Relaxed structures from a DFT study of CH3N(CH2)CH2CH2N(CH3)CH3 adsorbed on Ni/Si-terminated NiSi(111)

They can include metastable forms and reference structures, such as a clean host or a free molecule. Learned potentials proposed many of the starting structures, and made any amorphous part.

A slab (C6H15N2Ni42Si48), relaxed in rev-vdW-DF2 with the first 51 atoms held:
113
Lattice="12.2077 0 0 -3.6401 9.4845 0 0 0 25" pbc="T T F"
Si 10.925 0.632 6
Si 5.643 3.794 6
Si 0.36 6.955 6
Ni 10.224 2.833 6.214
Ni 4.942 5.995 6.214
Ni -0.341 9.156 6.214
Si 5.426 0.475 6.349
Si 0.144 3.637 6.349
Si 7.069 6.798 6.349
Si 1.746 1.488 6.425
Si 8.671 4.65 6.425
Si 3.389 7.811 6.425
Ni 3.874 2.291 6.56
Ni -1.409 5.453 6.56
Ni 5.516 8.614 6.56
Si 8.455 1.331 6.774
Si 3.172 4.492 6.774
Si -2.11 7.654 6.774
Ni 6.365 2.25 7.511
Ni 1.083 5.412 7.511
Ni 8.008 8.573 7.511
Ni -0.119 1.743 7.78
Ni 6.806 4.905 7.78
Ni 1.523 8.066 7.78
Si 9.998 2.662 8.517
Si 4.716 5.824 8.517
Si -0.567 8.985 8.517
Ni 2.372 1.702 8.731
Ni 9.297 4.863 8.731
Ni 4.015 8.025 8.731
Si 6.102 0.357 8.942
Si 4.499 2.505 8.866
Si 0.82 3.518 8.942
Si -0.783 5.667 8.866
Si 7.745 6.68 8.942
Si 6.142 8.828 8.866
Ni 8.229 1.16 9.077
Ni 2.947 4.321 9.077
Ni -2.336 7.483 9.077
Si 0.603 0.2 9.291
Si 7.528 3.361 9.291
Si 2.246 6.522 9.291
Ni 10.721 1.119 10.028
Ni 5.438 4.28 10.028
Ni 0.156 7.441 10.028
Ni 4.236 0.612 10.296
Ni -1.046 3.773 10.296
Ni 5.879 6.934 10.296
Si 2.147 1.531 11.033
Si 9.072 4.692 11.033
Si 3.789 7.854 11.033
Ni 6.7 0.567 11.249
Ni 1.448 3.736 11.233
Ni 8.382 6.886 11.215
Si 8.849 1.335 11.416
Si 5.17 2.386 11.424
Si 3.583 4.524 11.396
Si -0.094 5.543 11.428
Si -1.695 7.705 11.406
Si 6.813 8.688 11.497
Ni 0.383 0.012 11.579
Ni 7.312 3.181 11.577
Ni 2.043 6.363 11.611
Si -0.321 2.225 11.791
Si 6.613 5.401 11.784
Si 1.294 8.551 11.867
Ni 9.78 3.135 12.521
Ni 4.489 6.308 12.554
Ni 2.801 0 12.665
Ni 3.294 2.608 12.806
Ni -1.974 5.749 12.815
Ni 4.913 8.928 12.856
Si 6.546 0.325 13.616
Ni 5.767 2.553 13.631
Si 1.261 3.42 13.585
Ni 0.476 5.65 13.632
Si 8.221 6.643 13.606
Ni 7.341 8.861 13.731
Si 0.874 0.093 13.949
Si 7.901 3.219 13.935
Si 4.27 4.372 13.949
Si 9.476 1.25 14.022
Ni -0.538 1.885 13.991
Ni 6.475 5.032 13.97
Si -1.116 7.51 13.95
Si 2.638 6.144 14.095
Ni 1.03 8.272 14.127
Si -1.095 4.082 14.24
Si 5.851 7.223 14.234
Si 4.21 1.055 14.256
H 3.595 7.866 15.695
C 2.838 7.075 15.803
H 2.582 3.026 16.042
H 0.62 5.799 16.142
N 1.525 7.708 16.111
H 1.833 1.414 16.223
N 3.96 1.447 16.349
H 4.863 3.363 16.415
H 6.106 0.022 16.579
H 6.005 2.031 16.606
C 2.632 2.074 16.587
H 3.155 6.402 16.628
C 0.669 6.699 16.771
H -0.483 9.046 16.753
C 4.999 2.376 16.871
H -0.358 7.065 16.901
C 1.668 8.877 16.999
C 3.997 0.169 17.121
H 2.503 2.256 17.669
H 1.102 6.438 17.758
H 4.892 2.448 17.968
H 2.006 8.542 18
H 3.794 0.424 18.177

A slab (C6H15N2Ni42Si48), relaxed in rev-vdW-DF2 with the first 51 atoms held:
113
Lattice="12.2077 0 0 -3.6401 9.4845 0 0 0 25" pbc="T T F"
Si 10.925 0.632 6
Si 5.643 3.794 6
Si 0.36 6.955 6
Ni 10.224 2.833 6.214
Ni 4.942 5.995 6.214
Ni -0.341 9.156 6.214
Si 5.426 0.475 6.349
Si 0.144 3.637 6.349
Si 7.069 6.798 6.349
Si 1.746 1.488 6.425
Si 8.671 4.65 6.425
Si 3.389 7.811 6.425
Ni 3.874 2.291 6.56
Ni -1.409 5.453 6.56
Ni 5.516 8.614 6.56
Si 8.455 1.331 6.774
Si 3.172 4.492 6.774
Si -2.11 7.654 6.774
Ni 6.365 2.25 7.511
Ni 1.083 5.412 7.511
Ni 8.008 8.573 7.511
Ni -0.119 1.743 7.78
Ni 6.806 4.905 7.78
Ni 1.523 8.066 7.78
Si 9.998 2.662 8.517
Si 4.716 5.824 8.517
Si -0.567 8.985 8.517
Ni 2.372 1.702 8.731
Ni 9.297 4.863 8.731
Ni 4.015 8.025 8.731
Si 6.102 0.357 8.942
Si 4.499 2.505 8.866
Si 0.82 3.518 8.942
Si -0.783 5.667 8.866
Si 7.745 6.68 8.942
Si 6.142 8.828 8.866
Ni 8.229 1.16 9.077
Ni 2.947 4.321 9.077
Ni -2.336 7.483 9.077
Si 0.603 0.2 9.291
Si 7.528 3.361 9.291
Si 2.246 6.522 9.291
Ni 10.721 1.119 10.028
Ni 5.438 4.28 10.028
Ni 0.156 7.441 10.028
Ni 4.236 0.612 10.296
Ni -1.046 3.773 10.296
Ni 5.879 6.934 10.296
Si 2.147 1.531 11.033
Si 9.072 4.692 11.033
Si 3.789 7.854 11.033
Ni 6.728 0.552 11.215
Ni 1.442 3.72 11.242
Ni 8.326 6.889 11.269
Si 8.857 1.34 11.4
Si 3.594 4.517 11.433
Si -1.726 7.659 11.416
Si 5.169 2.364 11.493
Si -0.128 5.539 11.457
Si 6.802 8.703 11.471
Ni -3.262 9.469 11.523
Ni 7.299 3.167 11.579
Ni 2.029 6.326 11.563
Si -0.321 2.215 11.794
Si 6.606 5.371 11.783
Si 1.331 8.549 11.793
Ni 9.761 3.142 12.518
Ni 4.505 6.318 12.611
Ni -0.831 9.415 12.644
Ni 3.289 2.597 12.857
Ni -2.026 5.806 12.855
Ni 4.938 8.944 12.88
Si 6.537 0.281 13.605
Si 1.28 3.436 13.636
Ni 5.722 2.522 13.726
Ni 0.463 5.681 13.66
Ni 7.438 8.848 13.675
Si 0.904 0.326 13.772
Si 7.853 3.217 13.933
Si 2.565 6.373 13.896
Si 9.488 1.266 13.968
Ni -0.573 1.962 14.021
Si 4.235 4.387 14.014
Ni 6.445 5.034 13.991
Si 8.286 6.591 13.965
Ni 1.139 8.179 13.983
Si -1.084 4.134 14.146
Si -1.034 7.455 14.126
Si 4.208 0.9 14.29
Si 5.9 7.282 14.25
C -1.871 7.537 15.904
N 9.023 6.808 16.018
H 10.093 4.991 16.155
H -2.018 8.592 16.176
H 4.43 9.312 16.241
H 3.452 7.188 16.306
N 5.544 7.522 16.34
H 7.945 8.571 16.296
H 9.822 0.071 16.441
H 4.45 5.705 16.448
H 8.375 4.846 16.558
H -1.163 7.106 16.633
C 9.255 5.494 16.66
C 5.33 8.934 16.742
H 6.74 5.877 16.782
C 4.347 6.751 16.768
C 8.067 7.614 16.828
C 6.714 6.938 17.07
H 9.518 5.632 17.724
H 8.548 7.824 17.801
H 5.195 8.983 17.837
H 4.254 6.802 17.867
H 6.466 6.99 18.145

A slab (C6H15N2Ni42Si48), relaxed in rev-vdW-DF2 with the first 51 atoms held:
113
Lattice="12.2077 0 0 -3.6401 9.4845 0 0 0 25" pbc="T T F"
Si 10.925 0.632 6
Si 5.643 3.794 6
Si 0.36 6.955 6
Ni 10.224 2.833 6.214
Ni 4.942 5.995 6.214
Ni -0.341 9.156 6.214
Si 5.426 0.475 6.349
Si 0.144 3.637 6.349
Si 7.069 6.798 6.349
Si 1.746 1.488 6.425
Si 8.671 4.65 6.425
Si 3.389 7.811 6.425
Ni 3.874 2.291 6.56
Ni -1.409 5.453 6.56
Ni 5.516 8.614 6.56
Si 8.455 1.331 6.774
Si 3.172 4.492 6.774
Si -2.11 7.654 6.774
Ni 6.365 2.25 7.511
Ni 1.083 5.412 7.511
Ni 8.008 8.573 7.511
Ni -0.119 1.743 7.78
Ni 6.806 4.905 7.78
Ni 1.523 8.066 7.78
Si 9.998 2.662 8.517
Si 4.716 5.824 8.517
Si -0.567 8.985 8.517
Ni 2.372 1.702 8.731
Ni 9.297 4.863 8.731
Ni 4.015 8.025 8.731
Si 6.102 0.357 8.942
Si 4.499 2.505 8.866
Si 0.82 3.518 8.942
Si -0.783 5.667 8.866
Si 7.745 6.68 8.942
Si 6.142 8.828 8.866
Ni 8.229 1.16 9.077
Ni 2.947 4.321 9.077
Ni -2.336 7.483 9.077
Si 0.603 0.2 9.291
Si 7.528 3.361 9.291
Si 2.246 6.522 9.291
Ni 10.721 1.119 10.028
Ni 5.438 4.28 10.028
Ni 0.156 7.441 10.028
Ni 4.236 0.612 10.296
Ni -1.046 3.773 10.296
Ni 5.879 6.934 10.296
Si 2.147 1.531 11.033
Si 9.072 4.692 11.033
Si 3.789 7.854 11.033
Ni 1.454 3.72 11.213
Ni 8.384 6.892 11.203
Ni 6.702 0.57 11.279
Si 8.854 1.34 11.416
Si 3.568 4.532 11.389
Si -1.688 7.69 11.422
Si 5.158 2.39 11.463
Si -0.109 5.527 11.463
Si 6.814 8.694 11.489
Ni 0.384 0.015 11.571
Ni 7.312 3.178 11.592
Ni 2.024 6.338 11.583
Si -0.307 2.231 11.796
Si 6.623 5.405 11.761
Si 1.307 8.55 11.757
Ni 9.791 3.132 12.526
Ni -0.828 9.483 12.613
Ni 4.412 6.271 12.687
Ni -1.996 5.779 12.821
Ni 3.309 2.66 12.909
Ni 4.917 8.926 12.862
Si 1.262 3.523 13.578
Si 8.225 6.668 13.593
Si 6.515 0.2 13.661
Ni 5.785 2.482 13.688
Ni 0.418 5.726 13.677
Ni 7.348 8.879 13.718
Si 0.892 0.09 13.915
Ni 6.56 5.006 13.93
Ni 1.048 8.211 13.93
Si 9.514 1.246 14.021
Ni -0.503 1.906 13.995
Si 7.914 3.161 13.959
Si 4.402 4.336 14.008
Si -1.125 7.547 14.046
Si 2.528 6.495 14.058
Si 4.189 0.96 14.231
Si 5.882 7.234 14.234
Si -1.09 4.103 14.255
H 2.476 3.207 15.836
C 2.88 5.919 15.909
N 3.861 4.774 16.008
N 3.926 1.082 16.348
H 5.218 2.694 16.282
H 1.908 5.605 16.319
H 1.803 1.299 16.384
H 3.256 6.759 16.513
H -1.235 9.115 16.531
H 5.94 0.457 16.616
C 3.232 3.54 16.566
H 5.336 6.178 16.58
H 1.095 8.622 16.562
C 2.583 0.672 16.832
C 4.284 2.453 16.817
H 5.849 4.502 16.768
C 4.933 0.153 16.933
C 4.995 5.181 16.884
H 2.71 3.81 17.501
H 2.549 0.751 17.933
H 4.51 2.385 17.896
H 4.647 5.201 17.933
H 4.856 0.186 18.034

A slab (C6H15N2Ni42Si48), relaxed in rev-vdW-DF2 with the first 51 atoms held:
113
Lattice="12.2077 0 0 -3.6401 9.4845 0 0 0 25" pbc="T T F"
Si 10.925 0.632 6
Si 5.643 3.794 6
Si 0.36 6.955 6
Ni 10.224 2.833 6.214
Ni 4.942 5.995 6.214
Ni -0.341 9.156 6.214
Si 5.426 0.475 6.349
Si 0.144 3.637 6.349
Si 7.069 6.798 6.349
Si 1.746 1.488 6.425
Si 8.671 4.65 6.425
Si 3.389 7.811 6.425
Ni 3.874 2.291 6.56
Ni -1.409 5.453 6.56
Ni 5.516 8.614 6.56
Si 8.455 1.331 6.774
Si 3.172 4.492 6.774
Si -2.11 7.654 6.774
Ni 6.365 2.25 7.511
Ni 1.083 5.412 7.511
Ni 8.008 8.573 7.511
Ni -0.119 1.743 7.78
Ni 6.806 4.905 7.78
Ni 1.523 8.066 7.78
Si 9.998 2.662 8.517
Si 4.716 5.824 8.517
Si -0.567 8.985 8.517
Ni 2.372 1.702 8.731
Ni 9.297 4.863 8.731
Ni 4.015 8.025 8.731
Si 6.102 0.357 8.942
Si 4.499 2.505 8.866
Si 0.82 3.518 8.942
Si -0.783 5.667 8.866
Si 7.745 6.68 8.942
Si 6.142 8.828 8.866
Ni 8.229 1.16 9.077
Ni 2.947 4.321 9.077
Ni -2.336 7.483 9.077
Si 0.603 0.2 9.291
Si 7.528 3.361 9.291
Si 2.246 6.522 9.291
Ni 10.721 1.119 10.028
Ni 5.438 4.28 10.028
Ni 0.156 7.441 10.028
Ni 4.236 0.612 10.296
Ni -1.046 3.773 10.296
Ni 5.879 6.934 10.296
Si 2.147 1.531 11.033
Si 9.072 4.692 11.033
Si 3.789 7.854 11.033
Ni 8.37 6.885 11.188
Ni 6.72 0.583 11.263
Ni 1.406 3.724 11.296
Si 8.879 1.389 11.445
Si 3.565 4.492 11.42
Si -0.123 5.556 11.383
Si -1.712 7.712 11.394
Si 5.156 2.383 11.489
Si 6.812 8.69 11.514
Ni 0.381 0 11.551
Ni 7.297 3.185 11.606
Ni 2.051 6.346 11.56
Si 1.336 8.553 11.741
Si -0.37 2.211 11.844
Si 6.612 5.396 11.786
Ni 4.52 6.301 12.531
Ni 9.74 3.195 12.651
Ni -2.008 5.795 12.781
Ni -0.906 9.41 12.791
Ni 3.256 2.593 12.882
Ni 4.928 8.943 12.867
Ni 0.563 5.671 13.505
Si 8.182 6.688 13.534
Si 6.537 0.243 13.644
Ni 5.696 2.493 13.736
Si 1.203 3.429 13.674
Si 0.793 0.397 13.845
Ni 7.33 8.919 13.767
Si 2.649 6.376 13.94
Ni 1.165 8.118 13.892
Si 7.814 3.238 13.986
Si 4.23 4.398 13.99
Ni 6.422 5.052 13.981
Si -0.996 7.34 14
Si 9.432 1.278 14.055
Ni -0.65 2.078 14.1
Si 4.216 0.856 14.251
Si 5.82 7.249 14.302
Si -1.102 4.375 14.37
N -1.367 6.839 16.017
C -1.043 5.354 16.117
H 8.804 6.278 16.075
H -1.663 9.349 16.102
H 2.33 2.211 16.239
N 3.856 0.736 16.335
H 0.588 7.54 16.295
H 9.065 8.019 16.283
H 3.994 2.85 16.403
H 0.003 5.249 16.438
C 9.46 7.029 16.537
C 3.302 2.063 16.732
H 1.984 9.09 16.692
H 5.824 1.371 16.754
C -0.393 7.697 16.775
C -0.798 9.188 16.765
H -1.689 4.919 16.898
C 5.158 0.541 17.026
H 9.459 6.88 17.631
H 3.181 2.101 17.828
H -0.341 7.322 17.813
H -1.113 9.479 17.782
H 4.997 0.527 18.117

A slab (C6H15N2Ni42Si48), relaxed in rev-vdW-DF2 with the first 51 atoms held:
113
Lattice="12.2077 0 0 -3.6401 9.4845 0 0 0 25" pbc="T T F"
Si 10.925 0.632 6
Si 5.643 3.794 6
Si 0.36 6.955 6
Ni 10.224 2.833 6.214
Ni 4.942 5.995 6.214
Ni -0.341 9.156 6.214
Si 5.426 0.475 6.349
Si 0.144 3.637 6.349
Si 7.069 6.798 6.349
Si 1.746 1.488 6.425
Si 8.671 4.65 6.425
Si 3.389 7.811 6.425
Ni 3.874 2.291 6.56
Ni -1.409 5.453 6.56
Ni 5.516 8.614 6.56
Si 8.455 1.331 6.774
Si 3.172 4.492 6.774
Si -2.11 7.654 6.774
Ni 6.365 2.25 7.511
Ni 1.083 5.412 7.511
Ni 8.008 8.573 7.511
Ni -0.119 1.743 7.78
Ni 6.806 4.905 7.78
Ni 1.523 8.066 7.78
Si 9.998 2.662 8.517
Si 4.716 5.824 8.517
Si -0.567 8.985 8.517
Ni 2.372 1.702 8.731
Ni 9.297 4.863 8.731
Ni 4.015 8.025 8.731
Si 6.102 0.357 8.942
Si 4.499 2.505 8.866
Si 0.82 3.518 8.942
Si -0.783 5.667 8.866
Si 7.745 6.68 8.942
Si 6.142 8.828 8.866
Ni 8.229 1.16 9.077
Ni 2.947 4.321 9.077
Ni -2.336 7.483 9.077
Si 0.603 0.2 9.291
Si 7.528 3.361 9.291
Si 2.246 6.522 9.291
Ni 10.721 1.119 10.028
Ni 5.438 4.28 10.028
Ni 0.156 7.441 10.028
Ni 4.236 0.612 10.296
Ni -1.046 3.773 10.296
Ni 5.879 6.934 10.296
Si 2.147 1.531 11.033
Si 9.072 4.692 11.033
Si 3.789 7.854 11.033
Ni 6.729 0.575 11.21
Ni 1.448 3.719 11.24
Ni 8.346 6.889 11.282
Si 8.87 1.361 11.405
Si 3.582 4.504 11.449
Si -1.702 7.657 11.436
Si 5.162 2.386 11.457
Si -0.11 5.523 11.514
Si 6.816 8.706 11.455
Ni 0.388 0.003 11.588
Ni 7.307 3.169 11.571
Ni 2.03 6.331 11.589
Si 1.342 8.541 11.696
Si -0.31 2.226 11.796
Si 6.601 5.381 11.779
Ni 9.783 3.139 12.544
Ni 4.475 6.307 12.611
Ni -0.802 9.451 12.607
Ni 4.939 8.939 12.813
Ni 3.31 2.591 12.906
Ni -2.01 5.751 12.876
Si 6.569 0.236 13.522
Si 1.277 3.418 13.639
Ni 5.783 2.499 13.66
Si 8.135 6.588 13.684
Ni 7.348 8.808 13.689
Ni 0.476 5.653 13.751
Ni 1.114 8.116 13.823
Si 0.902 0.008 13.937
Si 7.898 3.237 13.918
Si 9.515 1.222 14.008
Ni -0.491 1.843 13.991
Si 4.226 4.38 14.031
Ni 6.418 5.011 13.96
Si 2.616 6.404 14.001
Si -1.084 7.513 14.02
Si 4.336 0.859 14.212
Si -1.074 4.055 14.275
Si 5.714 7.292 14.295
H 3.363 9.458 15.823
C 5.017 7.456 16.119
H 1.014 8.052 16.152
N 3.533 7.425 16.268
N 4.471 0.651 16.355
H -1.077 9.21 16.431
H 2.537 1.514 16.468
H 6.173 1.914 16.549
H 5.416 8.405 16.522
C 3.019 8.771 16.614
H 4.607 2.731 16.69
H 5.456 6.645 16.72
C 3.062 0.62 16.832
C 1.488 8.839 16.766
H 3.511 5.437 16.929
C 5.159 1.819 16.956
H 2.007 6.324 17.237
C 3.103 6.41 17.236
H 3.508 9.108 17.554
H 1.204 8.666 17.82
H 3.037 0.594 17.935
H 5.192 1.706 18.054
H 3.457 6.647 18.26

A slab (C6H15N2Ni42Si48), relaxed in rev-vdW-DF2 with the first 51 atoms held:
113
Lattice="12.2077 0 0 -3.6401 9.4845 0 0 0 25" pbc="T T F"
Si 10.925 0.632 6
Si 5.643 3.794 6
Si 0.36 6.955 6
Ni 10.224 2.833 6.214
Ni 4.942 5.995 6.214
Ni -0.341 9.156 6.214
Si 5.426 0.475 6.349
Si 0.144 3.637 6.349
Si 7.069 6.798 6.349
Si 1.746 1.488 6.425
Si 8.671 4.65 6.425
Si 3.389 7.811 6.425
Ni 3.874 2.291 6.56
Ni -1.409 5.453 6.56
Ni 5.516 8.614 6.56
Si 8.455 1.331 6.774
Si 3.172 4.492 6.774
Si -2.11 7.654 6.774
Ni 6.365 2.25 7.511
Ni 1.083 5.412 7.511
Ni 8.008 8.573 7.511
Ni -0.119 1.743 7.78
Ni 6.806 4.905 7.78
Ni 1.523 8.066 7.78
Si 9.998 2.662 8.517
Si 4.716 5.824 8.517
Si -0.567 8.985 8.517
Ni 2.372 1.702 8.731
Ni 9.297 4.863 8.731
Ni 4.015 8.025 8.731
Si 6.102 0.357 8.942
Si 4.499 2.505 8.866
Si 0.82 3.518 8.942
Si -0.783 5.667 8.866
Si 7.745 6.68 8.942
Si 6.142 8.828 8.866
Ni 8.229 1.16 9.077
Ni 2.947 4.321 9.077
Ni -2.336 7.483 9.077
Si 0.603 0.2 9.291
Si 7.528 3.361 9.291
Si 2.246 6.522 9.291
Ni 10.721 1.119 10.028
Ni 5.438 4.28 10.028
Ni 0.156 7.441 10.028
Ni 4.236 0.612 10.296
Ni -1.046 3.773 10.296
Ni 5.879 6.934 10.296
Si 2.147 1.531 11.033
Si 9.072 4.692 11.033
Si 3.789 7.854 11.033
Ni 6.724 0.557 11.221
Ni 8.378 6.893 11.211
Ni 1.412 3.737 11.302
Si 8.865 1.368 11.429
Si 3.574 4.497 11.424
Si -0.114 5.564 11.379
Si -1.702 7.728 11.407
Si 5.166 2.363 11.504
Si 6.818 8.691 11.494
Ni 0.386 0.008 11.573
Ni 7.303 3.18 11.582
Ni 2.046 6.347 11.563
Si -0.346 2.21 11.79
Si 6.619 5.396 11.79
Si 1.288 8.564 11.803
Ni 4.516 6.302 12.529
Ni 9.739 3.173 12.612
Ni -1.98 5.8 12.751
Ni -0.911 9.435 12.777
Ni 3.269 2.609 12.871
Ni 4.926 8.938 12.853
Ni 0.553 5.602 13.524
Si 6.542 0.29 13.606
Si 8.223 6.691 13.578
Ni 5.704 2.545 13.732
Si 1.201 3.36 13.673
Ni 7.35 8.9 13.739
Si 2.628 6.395 13.916
Si 9.427 1.259 14.035
Ni -0.63 1.959 13.986
Si 7.827 3.247 13.952
Si 4.223 4.416 14.022
Ni 6.432 5.068 13.989
Ni 1.149 8.159 13.98
Si 0.848 0.235 14.07
Si -0.962 7.272 14.111
Si 4.23 0.905 14.285
Si -1.146 4.243 14.266
Si 5.84 7.256 14.272
H 9.341 5.033 15.905
C -1.767 5.014 15.961
N -1.267 6.416 16.131
H 9.053 7.297 16.2
H 0.673 5.633 16.364
H 2.661 1.651 16.463
H 1.035 2.393 16.482
H -0.759 8.828 16.517
N 1.046 0.29 16.567
H 11.313 1.063 16.765
H -1.478 4.423 16.848
C -2.254 7.277 16.834
H 0.535 7.332 16.832
H 7.753 8.783 16.833
C 1.653 1.587 16.902
C 0.022 6.363 16.862
C 11.906 0.219 17.144
C -1.713 8.699 17.054
H -2.527 6.8 17.792
H -0.162 6.057 17.908
H 1.727 1.711 18.001
H -1.505 8.863 18.132
H 11.955 0.266 18.25
